Relaxed structures: Fd-3m Bi2Sn2O7(110) on F-43m CdSe(110)

1 cell of Bi2Sn2O7(110) on 3 of CdSe(110), with [1-10] along [1-1-2]; the film is strained by −0.2% and −0.2% in the plane and +1.0% along its normal. The learned potential PET-MAD placed the film on the substrate, for up to three pairs of terminations. DFT then relaxed up to 6 Å on each side of the interface, with the rest of the substrate held and the rest of the film rigid, and the same atoms of each slab alone.

The interface (20 Bi, 33 Cd, 70 O, 33 Se and 20 Sn atoms), relaxed in r2SCAN+rVV10:
176
Lattice="4.3211 6.1109 0 -8.6421 6.1109 0 0 0 56" pbc="T T F"
Se -2.155 1.693 6.535
Se -6.476 7.804 6.535
Se -2.155 7.804 6.535
Cd 0.005 0.479 7.267
Cd -4.316 6.59 7.267
Cd 0.005 6.59 7.267
Cd -2.156 3.071 8.759
Cd 2.165 3.071 8.759
Cd -2.156 9.182 8.759
Se -4.318 4.598 8.929
Se 0.003 4.598 8.929
Se -4.318 10.708 8.929
Se -2.156 1.574 10.997
Se -6.477 7.685 10.997
Se -2.156 7.685 10.997
Cd 0.005 0.041 11.086
Cd -4.316 6.152 11.086
Cd 0.005 6.152 11.086
Cd -2.16 3.055 13.191
Cd 2.16 3.055 13.191
Se -4.321 4.583 13.191
Se 0 4.583 13.191
Cd -2.16 9.166 13.191
Se -4.321 10.694 13.191
Cd 0 0 15.352
Se -2.161 1.528 15.352
Cd -4.321 6.111 15.352
Cd 0 6.111 15.352
Se -6.482 7.639 15.352
Se -2.161 7.639 15.352
Cd -2.16 3.055 17.512
Cd 2.16 3.055 17.512
Se -4.321 4.583 17.512
Se 0 4.583 17.512
Cd -2.16 9.166 17.512
Se -4.321 10.694 17.512
Cd 0 0 19.673
Se -2.16 1.528 19.673
Cd -4.321 6.111 19.673
Cd 0 6.111 19.673
Se -6.482 7.639 19.673
Se -2.161 7.639 19.673
Cd -2.16 3.055 21.833
Cd 2.16 3.055 21.833
Se -4.321 4.583 21.833
Se 0 4.583 21.833
Cd -2.16 9.166 21.833
Se -4.321 10.694 21.833
Cd -4.361 6.169 23.939
Se 2.149 7.59 23.912
Cd 0.012 6.04 24.029
Cd -8.608 6.127 23.985
Se -2.128 7.61 24.012
Se -6.5 7.714 24.05
Cd -2.207 3.12 25.974
Se -4.271 10.599 26.05
Se -4.352 4.605 26.115
Se -0.069 4.558 26.236
Cd -2.146 9.085 26.21
Cd 2.157 3.065 26.317
Se 2.149 7.173 27.596
Cd -4.203 6.55 27.806
Cd -0.333 6.487 28.052
Cd -8.348 5.932 28.224
Se -6.393 7.679 28.459
Se -2.278 8.012 28.643
O 3.067 4.77 29.569
Bi -0.367 3.301 30.041
O -0.154 1.165 30.168
Sn 2.249 6.567 30.187
O 0.248 6.107 30.306
O -2.394 2.451 30.591
Bi -5.348 9.823 31.391
O -1.714 4.673 31.6
O 0.984 3.315 31.661
Sn -0.9 6.481 31.946
O -5.094 6.67 31.928
O 2.666 5.763 32.024
O -0.633 8.492 31.985
O -3.24 10.508 31.972
Sn -3.202 3.384 32.157
Bi -7.208 6.51 32.2
O -2.389 7.051 33.204
O 0.22 5.83 33.493
O -2.315 2.303 33.578
O -4.049 4.436 33.59
Bi -2.231 9.304 33.618
Sn -4.285 6.457 33.783
Bi 0.279 3.552 33.862
Sn 2.22 6.408 33.916
O -0.16 0.675 34.233
O -6.25 6.043 34.246
O -4.393 8.476 34.216
O 2.274 4.395 34.344
O -0.931 4.058 35.749
O -3.521 6.079 35.715
O 1.525 2.301 35.823
Bi -3.16 3.161 35.814
Sn -7.544 6.395 35.764
O 1.525 6.969 35.766
O -1.071 8.684 35.759
Sn -5.324 9.443 35.758
O -3.598 10.507 35.892
Bi -1.201 6.409 36.016
O -6.208 5.848 37.244
O -0.182 0.831 37.252
O 2.324 4.411 37.251
O -4.497 8.405 37.294
Bi 0.232 3.226 37.515
Bi -2.188 9.685 37.533
Sn -4.284 6.401 37.642
Sn 2.203 6.399 37.658
O -2.403 2.315 37.962
O -4.082 4.388 37.994
O 0.217 5.988 37.982
O -2.281 6.793 37.955
Sn -3.195 3.367 39.545
O 2.918 5.99 39.54
O -4.913 6.94 39.534
O 1.107 2.564 39.601
O -1.431 4.391 39.642
Sn -1.043 6.392 39.551
O -0.63 8.393 39.636
O -3.178 10.187 39.594
Bi -5.299 9.259 39.653
Bi -7.67 6.391 39.785
O -4.158 4.411 41.039
O 0.273 5.848 41.032
O -2.343 6.942 41.04
O -2.337 2.294 41.082
Bi -0.028 3.574 41.321
Bi -1.928 9.337 41.304
Sn -4.279 6.399 41.447
Sn 2.198 6.401 41.431
O -0.121 0.683 41.744
O 2.399 4.388 41.783
O -6.264 5.988 41.77
O -4.563 8.426 41.751
O -3.564 5.99 43.328
Sn -7.524 6.392 43.34
O 1.569 6.94 43.322
Sn -5.356 9.477 43.333
O 1.531 2.282 43.425
Bi -3.138 3.148 43.441
O -1.017 4.077 43.383
O -1.053 8.675 43.389
O -3.591 10.502 43.43
Bi -1.189 6.391 43.573
O -0.185 0.865 44.811
O 2.33 4.385 44.842
O -6.206 5.857 44.846
O -4.568 8.422 44.913
Bi 0.216 3.166 45.078
Sn 2.211 6.382 45.184
Sn -4.294 6.397 45.29
Bi -2.123 9.756 45.291
O -2.368 2.326 45.508
O -2.288 6.764 45.49
O 0.229 5.93 45.576
O -4.153 4.38 45.695
Bi -5.248 9.095 46.976
O -3.491 10.272 47.026
Sn -3.25 3.194 47.114
O 2.917 6.054 47.058
Sn -1.058 6.452 47.051
O -0.767 8.434 47.121
O -4.643 7.068 47.18
O 0.496 2.63 47.399
O -1.849 4.621 47.544
Bi -7.945 6.417 47.617
O -2.524 2.196 48.689
O 0.03 5.986 48.669
Sn 2.078 6.312 48.901
Bi -0.152 3.744 49.077
O -0.318 0.467 49.447
O 1.906 4.374 49.365

The strained slab of Fd-3m Bi2Sn2O7(110) alone (20 Bi, 70 O and 20 Sn atoms), relaxed in r2SCAN+rVV10:
110
Lattice="4.3211 6.1109 0 -8.6421 6.1109 0 0 0 33.6" pbc="T T F"
O 2.01 4.443 6.896
O -0.198 0.552 7.029
Bi -0.021 3.802 7.244
Sn 2.184 6.344 7.456
O -2.466 2.212 7.625
O 0.125 5.994 7.744
O -1.743 4.581 8.844
Bi -7.894 6.485 8.904
O 0.653 2.763 8.959
O -4.741 7.151 9.149
Sn -3.16 3.186 9.212
O -0.683 8.399 9.247
O 2.935 6.037 9.323
O -3.318 10.262 9.265
Sn -1.007 6.408 9.359
Bi -5.187 9.193 9.365
O -4.226 4.482 10.38
O 0.312 5.765 10.725
O -2.344 2.342 10.827
O -2.284 6.839 10.821
Bi -1.909 9.672 10.843
Sn -4.277 6.452 11.011
Bi 0.231 3.424 11.185
Sn 2.238 6.437 11.193
O -4.612 8.464 11.428
O -0.118 0.794 11.484
O -6.157 5.838 11.536
O 2.343 4.42 11.585
O -0.951 3.996 13.018
O -3.57 6.045 12.97
Sn -7.503 6.386 12.987
O 1.565 6.992 13.037
O 1.536 2.299 13.08
O -1.034 8.665 13.086
Sn -5.328 9.472 13.051
O -3.592 10.505 13.139
Bi -3.14 3.114 13.19
Bi -1.301 6.428 13.167
O -0.179 0.826 14.518
O 2.327 4.406 14.517
O -6.205 5.843 14.51
O -4.495 8.4 14.56
Bi 0.235 3.221 14.782
Bi -2.185 9.68 14.8
Sn -4.281 6.396 14.909
Sn 2.206 6.395 14.925
O -2.4 2.31 15.229
O 0.22 5.983 15.249
O -2.278 6.789 15.222
O -4.079 4.383 15.261
Sn -3.192 3.362 16.811
O 2.921 5.985 16.806
Sn -1.04 6.387 16.818
O -4.91 6.935 16.8
O 1.11 2.559 16.867
O -1.428 4.386 16.908
O -0.627 8.388 16.903
Bi -5.296 9.254 16.919
O -3.175 10.182 16.861
Bi -7.668 6.386 17.051
O -2.334 2.289 18.348
O -4.155 4.406 18.306
O 0.276 5.843 18.299
O -2.34 6.937 18.307
Bi -0.025 3.569 18.588
Bi -1.926 9.332 18.57
Sn -4.276 6.395 18.713
Sn 2.201 6.396 18.697
O -0.118 0.678 19.01
O 2.402 4.383 19.049
O -6.261 5.984 19.037
O -4.56 8.421 19.017
O -1.014 4.072 20.649
O -3.561 5.985 20.595
Sn -7.521 6.387 20.606
O 1.572 6.935 20.589
Sn -5.353 9.473 20.6
O 1.534 2.277 20.691
Bi -3.135 3.143 20.708
O -1.05 8.67 20.656
O -3.588 10.497 20.697
Bi -1.186 6.386 20.839
O -0.182 0.86 22.078
O 2.333 4.38 22.109
O -6.203 5.852 22.112
O -4.565 8.417 22.18
Bi 0.219 3.162 22.344
Sn 2.214 6.378 22.45
Sn -4.291 6.392 22.556
Bi -2.12 9.751 22.557
O -2.365 2.321 22.775
O 0.232 5.925 22.843
O -2.285 6.759 22.756
O -4.15 4.375 22.961
Bi -5.246 9.09 24.243
O 2.92 6.049 24.325
Sn -1.055 6.447 24.317
O -3.488 10.267 24.293
Sn -3.248 3.189 24.381
O -4.64 7.063 24.447
O -0.764 8.43 24.388
O 0.499 2.625 24.665
O -1.846 4.616 24.811
Bi -7.942 6.412 24.884
O 0.033 5.981 25.935
O -2.521 2.191 25.956
Sn 2.081 6.307 26.167
Bi -0.149 3.739 26.343
O 1.909 4.369 26.632
O -0.315 0.462 26.713
